Relaxed structures from a DFT study of Zn at the Σ11 (113)[1-10] symmetric tilt grain boundary in fcc Rh

They can include metastable forms and reference structures, such as a clean host or a free molecule. Learned potentials proposed many of the starting structures, and made any amorphous part.

A slab (Rh167Zn), relaxed in r2SCAN with the first 21 atoms held:
168
Lattice="9.4061 4.4566 0 0 8.9132 0 0 0 39.15" pbc="T T F"
Rh 1.341 5.662 18.885
Rh 4.028 5.662 18.885
Rh 6.716 5.662 18.885
Rh 9.403 5.662 18.885
Rh 2.685 10.119 18.885
Rh 5.372 10.119 18.885
Rh 8.059 10.119 18.885
Rh 1.341 3.236 20.149
Rh 4.028 3.236 20.149
Rh 6.716 3.236 20.149
Rh 2.685 7.693 20.149
Rh 5.372 7.693 20.149
Rh 8.059 7.693 20.149
Rh 9.403 12.149 20.149
Rh 1.341 5.663 21.413
Rh 4.028 5.664 21.413
Rh 6.716 5.664 21.413
Rh 9.403 5.664 21.413
Rh 2.685 10.12 21.413
Rh 5.372 10.12 21.413
Rh 8.059 10.12 21.413
Rh 1.34 5.7 6.479
Rh 4.027 5.701 6.479
Rh 6.714 5.701 6.479
Rh 9.402 5.701 6.479
Rh 2.683 10.157 6.479
Rh 5.371 10.157 6.479
Rh 8.058 10.157 6.479
Rh 1.341 3.256 7.442
Rh 4.029 3.256 7.442
Rh 6.716 3.256 7.442
Rh 2.685 7.712 7.442
Rh 5.372 7.712 7.442
Rh 8.06 7.712 7.442
Rh 9.403 12.169 7.442
Rh 1.34 0.791 8.648
Rh 2.684 5.248 8.648
Rh 5.372 5.248 8.648
Rh 8.059 5.248 8.648
Rh 4.028 9.704 8.648
Rh 6.715 9.704 8.648
Rh 9.403 9.704 8.648
Rh 2.684 2.836 9.777
Rh 5.371 2.836 9.777
Rh 1.34 7.292 9.777
Rh 4.028 7.292 9.777
Rh 6.715 7.292 9.777
Rh 9.402 7.292 9.777
Rh 8.059 11.749 9.777
Rh 1.341 4.864 10.913
Rh 4.028 4.864 10.913
Rh 6.716 4.864 10.913
Rh 9.403 4.864 10.913
Rh 2.685 9.321 10.913
Rh 5.372 9.321 10.913
Rh 8.06 9.321 10.913
Rh 1.34 2.433 12.053
Rh 4.027 2.433 12.053
Rh 2.683 6.89 12.053
Rh 5.371 6.89 12.053
Rh 8.058 6.89 12.053
Rh 6.715 11.346 12.053
Rh 9.402 11.346 12.053
Rh 2.683 4.458 13.218
Rh 5.371 4.458 13.218
Rh 8.058 4.458 13.218
Rh 1.339 8.915 13.218
Rh 4.027 8.915 13.218
Rh 6.714 8.915 13.218
Rh 9.402 8.915 13.218
Rh 2.683 2.026 14.352
Rh 1.339 6.483 14.352
Rh 4.027 6.483 14.352
Rh 6.714 6.482 14.352
Rh 9.402 6.483 14.352
Rh 5.37 10.939 14.352
Rh 8.058 10.939 14.352
Rh 1.34 4.048 15.505
Rh 4.027 4.048 15.504
Rh 6.715 4.048 15.505
Rh 2.683 8.505 15.504
Rh 5.371 8.505 15.505
Rh 8.059 8.505 15.504
Rh 9.402 12.961 15.505
Rh 1.34 1.623 16.642
Rh 2.684 6.08 16.642
Rh 5.371 6.08 16.643
Rh 8.059 6.08 16.642
Rh 4.027 10.537 16.642
Rh 6.715 10.536 16.642
Rh 9.402 10.537 16.642
Rh 2.684 3.644 17.821
Rh 5.371 3.643 17.822
Rh 1.34 8.101 17.821
Rh 4.028 8.1 17.821
Rh 6.715 8.1 17.821
Rh 9.402 8.1 17.822
Rh 8.059 12.557 17.821
Rh 2.683 3.646 22.472
Rh 5.371 3.646 22.474
Rh 1.34 8.101 22.474
Rh 4.028 8.101 22.473
Rh 6.714 8.103 22.475
Rh 9.401 8.102 22.472
Rh 8.057 12.558 22.473
Rh 1.34 1.625 23.654
Rh 2.684 6.082 23.656
Rh 5.373 6.083 23.657
Rh 8.058 6.082 23.655
Rh 4.027 10.539 23.655
Rh 6.713 10.54 23.657
Rh 9.402 10.539 23.656
Rh 1.34 4.051 24.796
Rh 4.027 4.052 24.795
Rh 6.715 4.053 24.797
Rh 2.683 8.508 24.796
Rh 5.371 8.51 24.797
Rh 8.059 8.51 24.794
Rh 9.402 12.964 24.797
Rh 2.681 2.027 25.934
Rh 1.339 6.485 25.936
Rh 4.028 6.483 25.935
Rh 6.718 6.486 25.943
Rh 9.403 6.484 25.934
Rh 5.366 10.943 25.943
Rh 8.056 10.94 25.936
Rh 2.683 4.458 27.094
Rh 5.372 4.461 27.095
Rh 8.06 4.458 27.093
Rh 1.339 8.918 27.1
Rh 4.025 8.915 27.093
Rh 6.712 8.918 27.095
Rh 9.401 8.914 27.094
Rh 1.34 2.44 28.239
Rh 4.035 2.434 28.23
Rh 2.685 6.889 28.236
Rh 5.37 6.89 28.243
Rh 8.051 6.89 28.23
Rh 6.716 11.347 28.243
Rh 9.402 11.345 28.237
Rh 0 0.416 29.368
Rh 1.34 4.866 29.381
Rh 4.028 4.859 29.371
Rh 6.717 4.858 29.373
Rh 2.681 9.329 29.369
Rh 5.37 9.314 29.373
Rh 8.059 9.315 29.37
Rh 0.005 2.823 30.509
Rh 2.676 2.822 30.508
Rh 5.359 2.82 30.51
Rh 1.34 7.27 30.513
Rh 4.022 7.282 30.499
Rh 6.728 7.276 30.51
Rh 8.064 11.739 30.499
Rh 1.341 0.815 31.692
Rh 2.691 5.288 31.677
Rh 5.369 5.282 31.706
Rh 8.067 5.285 31.694
Rh 4.021 9.743 31.694
Rh 6.719 9.738 31.706
Rh 9.397 9.745 31.679
Zn 1.34 3.286 32.717
Rh 4.047 3.267 32.681
Rh 6.722 3.277 32.668
Rh 2.694 7.73 32.682
Rh 5.364 7.734 32.668
Rh 8.037 7.722 32.682
Rh 9.392 12.187 32.683

A slab (Rh168Zn), relaxed in r2SCAN with the first 21 atoms held:
169
Lattice="9.4061 4.4566 0 0 8.9132 0 0 0 39.15" pbc="T T F"
Rh 1.341 5.662 18.885
Rh 4.028 5.662 18.885
Rh 6.716 5.662 18.885
Rh 9.403 5.662 18.885
Rh 2.685 10.119 18.885
Rh 5.372 10.119 18.885
Rh 8.059 10.119 18.885
Rh 1.341 3.236 20.149
Rh 4.028 3.236 20.149
Rh 6.716 3.236 20.149
Rh 2.685 7.693 20.149
Rh 5.372 7.693 20.149
Rh 8.059 7.693 20.149
Rh 9.403 12.149 20.149
Rh 1.341 5.663 21.413
Rh 4.028 5.664 21.413
Rh 6.716 5.664 21.413
Rh 9.403 5.664 21.413
Rh 2.685 10.12 21.413
Rh 5.372 10.12 21.413
Rh 8.059 10.12 21.413
Zn 2.684 3.751 5.42
Rh 2.684 10.174 6.436
Rh 1.334 5.715 6.457
Rh 4.033 5.715 6.457
Rh 6.712 5.701 6.475
Rh 9.39 5.699 6.468
Rh 5.384 10.155 6.468
Rh 8.061 10.158 6.475
Rh 6.734 3.258 7.443
Rh 2.684 7.723 7.432
Rh 5.372 7.722 7.444
Rh 8.042 7.715 7.444
Rh 9.404 12.178 7.444
Rh 1.292 3.246 7.474
Rh 4.077 3.246 7.473
Rh 1.342 0.8 8.638
Rh 2.684 5.25 8.636
Rh 5.373 5.251 8.648
Rh 8.057 5.256 8.649
Rh 4.026 9.712 8.639
Rh 6.717 9.713 8.649
Rh 9.402 9.708 8.648
Rh 2.684 2.838 9.785
Rh 5.376 2.839 9.786
Rh 1.34 7.296 9.771
Rh 4.027 7.296 9.771
Rh 6.713 7.297 9.78
Rh 9.398 7.296 9.786
Rh 8.061 11.753 9.78
Rh 1.343 4.868 10.911
Rh 4.025 4.868 10.911
Rh 6.714 4.868 10.921
Rh 9.403 4.867 10.914
Rh 2.685 9.325 10.909
Rh 5.372 9.324 10.914
Rh 8.06 9.325 10.921
Rh 1.337 2.437 12.057
Rh 4.029 2.437 12.057
Rh 2.683 6.894 12.051
Rh 5.369 6.893 12.053
Rh 8.055 6.893 12.059
Rh 6.718 11.349 12.059
Rh 9.404 11.349 12.053
Rh 2.683 4.462 13.219
Rh 5.37 4.462 13.219
Rh 8.059 4.462 13.214
Rh 1.341 8.917 13.216
Rh 4.026 8.918 13.216
Rh 6.713 8.919 13.214
Rh 9.403 8.919 13.22
Rh 2.683 2.029 14.353
Rh 1.341 6.485 14.353
Rh 4.026 6.485 14.353
Rh 6.712 6.485 14.354
Rh 9.402 6.485 14.353
Rh 5.37 10.942 14.353
Rh 8.06 10.942 14.354
Rh 1.339 4.051 15.505
Rh 4.028 4.05 15.505
Rh 6.715 4.05 15.506
Rh 2.684 8.507 15.504
Rh 5.371 8.507 15.504
Rh 8.058 8.507 15.506
Rh 9.403 12.964 15.504
Rh 1.34 1.625 16.642
Rh 2.683 6.081 16.643
Rh 5.372 6.082 16.642
Rh 8.059 6.082 16.642
Rh 4.028 10.538 16.642
Rh 6.715 10.538 16.642
Rh 9.401 10.539 16.642
Rh 2.684 3.644 17.823
Rh 5.371 3.644 17.823
Rh 1.34 8.101 17.823
Rh 4.027 8.101 17.823
Rh 6.715 8.101 17.821
Rh 9.403 8.101 17.823
Rh 8.059 12.558 17.821
Rh 2.684 3.648 22.473
Rh 5.371 3.648 22.472
Rh 1.34 8.105 22.472
Rh 4.027 8.105 22.473
Rh 6.715 8.105 22.472
Rh 9.402 8.105 22.472
Rh 8.059 12.562 22.472
Rh 1.341 1.632 23.654
Rh 2.684 6.089 23.655
Rh 5.372 6.089 23.654
Rh 8.059 6.089 23.654
Rh 4.028 10.546 23.654
Rh 6.716 10.546 23.654
Rh 9.403 10.546 23.654
Rh 1.341 4.061 24.796
Rh 4.029 4.061 24.796
Rh 6.716 4.061 24.796
Rh 2.685 8.518 24.796
Rh 5.372 8.518 24.796
Rh 8.06 8.518 24.796
Rh 9.403 12.975 24.796
Rh 2.685 2.04 25.934
Rh 1.341 6.496 25.934
Rh 4.028 6.496 25.934
Rh 6.716 6.496 25.934
Rh 9.403 6.496 25.934
Rh 5.372 10.953 25.934
Rh 8.059 10.953 25.934
Rh 2.685 4.474 27.094
Rh 5.372 4.474 27.094
Rh 8.06 4.474 27.094
Rh 1.341 8.931 27.094
Rh 4.029 8.931 27.094
Rh 6.716 8.931 27.094
Rh 9.404 8.931 27.094
Rh 1.343 2.452 28.238
Rh 4.03 2.452 28.238
Rh 2.686 6.908 28.238
Rh 5.374 6.908 28.238
Rh 8.061 6.908 28.238
Rh 6.717 11.365 28.238
Rh 9.405 11.365 28.238
Rh 1.342 4.881 29.369
Rh 4.03 4.881 29.369
Rh 6.717 4.881 29.368
Rh 9.405 4.881 29.369
Rh 2.686 9.338 29.369
Rh 5.374 9.338 29.369
Rh 8.061 9.338 29.368
Rh 2.686 2.838 30.502
Rh 5.374 2.838 30.502
Rh 1.342 7.294 30.502
Rh 4.03 7.294 30.502
Rh 6.717 7.294 30.502
Rh 9.405 7.294 30.502
Rh 8.061 11.751 30.502
Rh 1.344 0.845 31.707
Rh 0 5.302 31.707
Rh 2.687 5.302 31.707
Rh 5.375 5.302 31.707
Rh 8.062 5.302 31.707
Rh 4.031 9.758 31.707
Rh 6.718 9.758 31.707
Rh 1.342 3.292 32.669
Rh 4.029 3.292 32.669
Rh 6.717 3.292 32.669
Rh 2.686 7.748 32.669
Rh 5.373 7.748 32.669
Rh 8.06 7.748 32.669
Rh 9.404 12.205 32.669

A slab (Rh167Zn), relaxed in r2SCAN with the first 21 atoms held:
168
Lattice="9.4061 4.4566 0 0 8.9132 0 0 0 39.15" pbc="T T F"
Rh 1.341 5.662 18.885
Rh 4.028 5.662 18.885
Rh 6.716 5.662 18.885
Rh 9.403 5.662 18.885
Rh 2.685 10.119 18.885
Rh 5.372 10.119 18.885
Rh 8.059 10.119 18.885
Rh 1.341 3.236 20.149
Rh 4.028 3.236 20.149
Rh 6.716 3.236 20.149
Rh 2.685 7.693 20.149
Rh 5.372 7.693 20.149
Rh 8.059 7.693 20.149
Rh 9.403 12.149 20.149
Rh 1.341 5.663 21.413
Rh 4.028 5.664 21.413
Rh 6.716 5.664 21.413
Rh 9.403 5.664 21.413
Rh 2.685 10.12 21.413
Rh 5.372 10.12 21.413
Rh 8.059 10.12 21.413
Rh 0.036 1.243 6.468
Rh 4.019 5.707 6.481
Rh 6.719 5.702 6.475
Rh 1.339 5.767 6.453
Rh 2.644 10.157 6.467
Rh 5.367 10.16 6.475
Rh 8.066 10.164 6.481
Rh 4.025 3.246 7.448
Zn 1.341 3.301 7.364
Rh 6.712 3.257 7.446
Rh 5.375 7.713 7.445
Rh 8.063 7.701 7.447
Rh 2.703 7.719 7.456
Rh 9.384 12.175 7.457
Rh 5.374 5.248 8.645
Rh 2.684 5.253 8.635
Rh 8.068 5.258 8.646
Rh 4.018 9.715 8.646
Rh 6.713 9.704 8.644
Rh 9.403 9.709 8.634
Rh 1.34 0.81 8.652
Rh 0.004 2.843 9.777
Rh 2.676 2.843 9.777
Rh 5.365 2.837 9.782
Rh 1.34 7.305 9.777
Rh 4.027 7.295 9.781
Rh 6.721 7.294 9.782
Rh 8.06 11.752 9.782
Rh 1.34 4.873 10.897
Rh 4.029 4.866 10.91
Rh 6.716 4.862 10.911
Rh 9.402 4.87 10.919
Rh 2.685 9.327 10.919
Rh 5.37 9.318 10.911
Rh 8.059 9.322 10.91
Rh 1.34 2.438 12.049
Rh 4.035 2.432 12.064
Rh 2.683 6.889 12.053
Rh 5.368 6.892 12.055
Rh 8.051 6.889 12.064
Rh 6.717 11.348 12.055
Rh 9.402 11.346 12.053
Rh 2.684 4.458 13.214
Rh 5.373 4.461 13.217
Rh 8.059 4.457 13.223
Rh 1.34 8.918 13.217
Rh 4.026 8.914 13.223
Rh 6.712 8.918 13.216
Rh 9.402 8.915 13.215
Rh 6.718 6.486 14.348
Rh 5.367 10.943 14.347
Rh 2.681 2.027 14.354
Rh 1.34 6.484 14.35
Rh 4.027 6.482 14.352
Rh 9.403 6.484 14.354
Rh 8.058 10.939 14.352
Rh 1.34 4.049 15.504
Rh 6.715 4.05 15.505
Rh 4.027 4.05 15.505
Rh 2.683 8.505 15.506
Rh 5.371 8.506 15.505
Rh 8.059 8.507 15.505
Rh 9.403 12.962 15.506
Rh 1.34 1.624 16.644
Rh 2.684 6.08 16.641
Rh 5.373 6.082 16.64
Rh 8.058 6.081 16.643
Rh 4.028 10.537 16.643
Rh 6.713 10.538 16.64
Rh 9.402 10.537 16.642
Rh 2.684 3.645 17.822
Rh 5.371 3.645 17.82
Rh 1.34 8.1 17.822
Rh 4.028 8.1 17.822
Rh 6.715 8.102 17.82
Rh 9.402 8.101 17.823
Rh 8.058 12.556 17.822
Rh 2.683 3.646 22.473
Rh 5.37 3.646 22.473
Rh 1.34 8.103 22.473
Rh 4.027 8.102 22.473
Rh 6.715 8.102 22.473
Rh 9.402 8.103 22.473
Rh 8.058 12.559 22.473
Rh 1.34 1.627 23.655
Rh 2.683 6.084 23.655
Rh 5.371 6.083 23.655
Rh 8.059 6.084 23.655
Rh 4.027 10.541 23.655
Rh 6.715 10.54 23.655
Rh 9.402 10.54 23.655
Rh 1.34 4.054 24.797
Rh 4.027 4.054 24.797
Rh 6.715 4.054 24.797
Rh 2.683 8.511 24.797
Rh 5.371 8.511 24.797
Rh 8.059 8.511 24.797
Rh 9.402 12.967 24.797
Rh 2.683 2.03 25.935
Rh 1.339 6.487 25.935
Rh 4.027 6.487 25.935
Rh 6.714 6.487 25.935
Rh 9.402 6.487 25.935
Rh 5.37 10.944 25.935
Rh 8.058 10.944 25.935
Rh 2.683 4.463 27.096
Rh 5.371 4.463 27.096
Rh 8.058 4.463 27.096
Rh 1.34 8.92 27.096
Rh 4.027 8.92 27.096
Rh 6.715 8.919 27.096
Rh 9.402 8.92 27.096
Rh 1.341 2.439 28.24
Rh 4.028 2.439 28.24
Rh 2.684 6.895 28.24
Rh 5.372 6.895 28.24
Rh 8.059 6.895 28.24
Rh 6.715 11.352 28.24
Rh 9.403 11.352 28.24
Rh 1.34 4.867 29.371
Rh 4.028 4.867 29.371
Rh 6.715 4.867 29.371
Rh 9.403 4.867 29.371
Rh 2.684 9.324 29.371
Rh 5.372 9.323 29.371
Rh 8.059 9.323 29.371
Rh 2.684 2.822 30.504
Rh 5.371 2.822 30.504
Rh 1.34 7.279 30.504
Rh 4.028 7.279 30.504
Rh 6.715 7.279 30.504
Rh 9.403 7.279 30.504
Rh 8.059 11.736 30.504
Rh 1.341 0.83 31.709
Rh 2.685 5.286 31.709
Rh 5.372 5.286 31.709
Rh 8.06 5.286 31.709
Rh 4.029 9.743 31.709
Rh 6.716 9.743 31.709
Rh 9.404 9.743 31.709
Rh 1.339 3.276 32.672
Rh 4.027 3.276 32.672
Rh 6.715 3.276 32.672
Rh 2.683 7.733 32.672
Rh 5.371 7.733 32.672
Rh 8.058 7.733 32.672
Rh 9.402 12.189 32.672
